Relaxed surfaces of CaPdIn4 (Cmcm)

Miller indices refer to the conventional cell with roughly a = 4.5 Å, b = 16.8 Å, c = 7.5 Å. A slab's termination, or an adsorbate's site, needn't be the most stable one. Unless it was free, the lattice is the bulk crystal's, which may come from another functional.

A (112) slab (8 Ca, 32 In and 8 Pd atoms), relaxed in r2SCAN:
48
Lattice="8.6576 0 0 -2.3295 11.5001 0 0 0 25.1687" pbc="T T F"
In 3.298 11.291 7.479
Pd 4.449 2.212 7.855
In 4.476 4.944 7.902
In 7.059 2.64 7.999
Ca 4.865 8.276 8.1
In 7.485 5.733 8.293
In -0.562 8.805 8.318
In 1.863 6.702 8.431
In 6.271 11.433 8.428
Ca 1.515 3.332 8.728
Pd 2.002 9.398 8.93
In 2.903 0.323 8.985
In 4.538 2.958 10.39
Pd 3.197 5.418 10.536
In 5.835 5.89 10.889
In 3.361 8.17 10.935
Ca 3.642 11.47 10.915
In 7.481 3.209 11.206
In 6.361 8.942 11.165
In 0.638 9.859 11.314
In 0.483 0.558 11.379
Ca 0.311 6.55 11.538
Pd 3.085 1.116 11.813
In 1.782 3.608 11.974
In 3.381 6.207 13.195
Pd 2.078 8.698 13.356
Ca 4.853 3.265 13.63
In 4.681 9.257 13.79
In 2.195 11.456 13.855
In 7.46 0.873 14.004
In 6.34 6.606 13.963
In 1.802 1.645 14.234
In -0.672 3.925 14.28
Ca -0.809 9.844 14.254
Pd 1.967 4.397 14.633
In 0.625 6.857 14.779
Pd 3.162 0.417 16.238
In 2.26 9.492 16.183
Ca 3.648 6.483 16.441
In 3.301 3.113 16.738
In 5.221 9.882 16.741
In 5.725 1.01 16.851
In 6.336 4.082 16.876
Ca 0.299 1.539 17.069
In 6.762 7.175 17.17
In 0.687 4.871 17.267
Pd 0.715 7.603 17.314
In -0.465 10.024 17.69

A (010) slab (8 Ca, 32 In and 8 Pd atoms), relaxed in r2SCAN:
48
Lattice="7.5501 0 0 0 8.9818 0 0 0 31.7428" pbc="T T F"
In 3.94 0 7.702
In 7.385 0 7.702
In 1.888 2.114 8.518
In 1.888 6.868 8.518
Ca 5.663 2.208 9.637
Ca 5.663 6.774 9.637
In 0.395 4.491 10.41
In 3.38 4.491 10.41
In 0.402 0 10.687
In 3.373 0 10.687
Pd 1.888 2.297 11.323
Pd 1.888 6.685 11.323
Pd 5.663 4.491 11.954
Pd 5.663 0 12.166
In 4.152 2.271 12.803
In 7.173 2.271 12.803
In 4.152 6.711 12.803
In 7.173 6.711 12.803
Ca 1.888 0 13.755
Ca 1.888 4.491 13.767
In 5.663 4.491 14.694
In 5.663 0 14.817
In 0 2.275 15.871
In 3.775 2.275 15.871
In 0 6.707 15.871
In 3.775 6.707 15.871
In 1.888 0 16.926
In 1.888 4.491 17.049
Ca 5.663 0 17.988
Ca 5.663 4.491 17.976
In 0.377 2.271 18.94
In 3.398 2.271 18.94
In 0.377 6.711 18.94
In 3.398 6.711 18.94
Pd 1.888 0 19.577
Pd 1.888 4.491 19.789
Pd 5.663 2.297 20.42
Pd 5.663 6.685 20.42
In 4.177 0 21.056
In 7.148 0 21.056
In 4.17 4.491 21.333
In 7.155 4.491 21.333
Ca 1.888 2.208 22.106
Ca 1.888 6.774 22.106
In 5.663 2.114 23.225
In 5.663 6.868 23.225
In 0.165 0 24.041
In 3.61 0 24.041

A (100) slab (10 Ca, 40 In and 10 Pd atoms), relaxed in r2SCAN:
60
Lattice="7.5501 0 0 0 16.7228 0 0 0 24.0018" pbc="T T F"
In 0.397 3.043 7.333
In 3.379 3.043 7.333
In 4.172 13.679 7.333
In 7.154 13.679 7.333
In 5.663 7.14 7.385
In 1.888 9.583 7.385
In 0 0 7.601
In 3.775 0 7.601
Pd 5.663 4.474 7.641
Ca 1.888 6.167 7.611
Ca 5.663 10.555 7.611
Pd 1.888 12.249 7.641
In 0 8.361 9.642
In 3.775 8.361 9.642
In 1.888 1.133 9.726
Ca 5.663 2.157 9.732
Ca 1.888 14.566 9.732
In 5.663 15.59 9.726
Pd 1.888 3.809 9.812
In 4.149 5.293 9.759
In 7.177 5.293 9.759
In 0.374 11.43 9.759
In 3.402 11.43 9.759
Pd 5.663 12.914 9.812
In 0 0 12.001
In 3.775 0 12.001
In 0.362 3.035 12.001
In 3.413 3.035 12.001
Pd 5.663 4.574 12.001
Ca 1.888 6.223 12.001
In 5.663 7.284 12.001
In 1.888 9.439 12.001
Ca 5.663 10.499 12.001
Pd 1.888 12.149 12.001
In 4.137 13.688 12.001
In 7.188 13.688 12.001
Pd 1.888 3.809 14.19
In 4.149 5.293 14.243
In 7.177 5.293 14.243
In 0.374 11.43 14.243
In 3.402 11.43 14.243
Pd 5.663 12.914 14.19
In 1.888 1.133 14.276
Ca 5.663 2.157 14.27
Ca 1.888 14.566 14.27
In 5.663 15.59 14.276
In 0 8.361 14.36
In 3.775 8.361 14.36
In 0 0 16.401
In 3.775 0 16.401
Pd 5.663 4.474 16.361
Ca 1.888 6.167 16.391
Ca 5.663 10.555 16.391
Pd 1.888 12.249 16.361
In 5.663 7.14 16.617
In 1.888 9.583 16.617
In 0.397 3.043 16.669
In 3.379 3.043 16.669
In 4.172 13.679 16.669
In 7.154 13.679 16.669

A (150) slab (8 Ca, 32 In and 8 Pd atoms), relaxed in r2SCAN:
48
Lattice="7.5501 0 0 0 13.9988 0 0 0 25.0441" pbc="T T F"
Pd 1.888 11.176 7.942
In 1.888 6.009 7.974
In 0.367 8.952 8.213
In 3.408 8.952 8.213
Ca 1.888 0.436 8.327
In 0.154 3.447 8.445
In 3.621 3.447 8.445
In 5.663 1.095 8.637
In 4.228 12.207 8.587
In 7.097 12.207 8.587
Ca 5.663 6.478 8.843
Pd 5.663 9.888 9.357
Pd 1.888 7.545 10.286
Ca 1.888 11.024 10.803
In 1.888 2.425 10.857
In 0.381 5.311 10.934
In 3.394 5.311 10.934
In 3.892 0.028 11.181
In 7.433 0.028 11.181
In 4.145 8.581 11.332
In 7.181 8.581 11.332
In 5.663 11.495 11.534
Ca 5.663 3.016 11.601
Pd 5.663 6.336 12.03
Pd 1.888 4.061 13.014
Ca 1.888 7.381 13.443
In 1.888 12.901 13.51
In 0.37 1.816 13.712
In 3.405 1.816 13.712
In 0.117 10.369 13.863
In 3.658 10.369 13.863
In 4.157 5.086 14.11
In 7.169 5.086 14.11
In 5.663 7.972 14.187
Ca 5.663 13.372 14.241
Pd 5.663 2.852 14.758
Pd 1.888 0.509 15.687
Ca 1.888 3.919 16.201
In 1.888 9.302 16.407
In 0.453 12.189 16.457
In 3.322 12.189 16.457
In 3.929 6.95 16.599
In 7.396 6.95 16.599
Ca 5.663 9.961 16.717
In 4.142 1.445 16.831
In 7.183 1.445 16.831
In 5.663 4.388 17.07
Pd 5.663 13.219 17.102
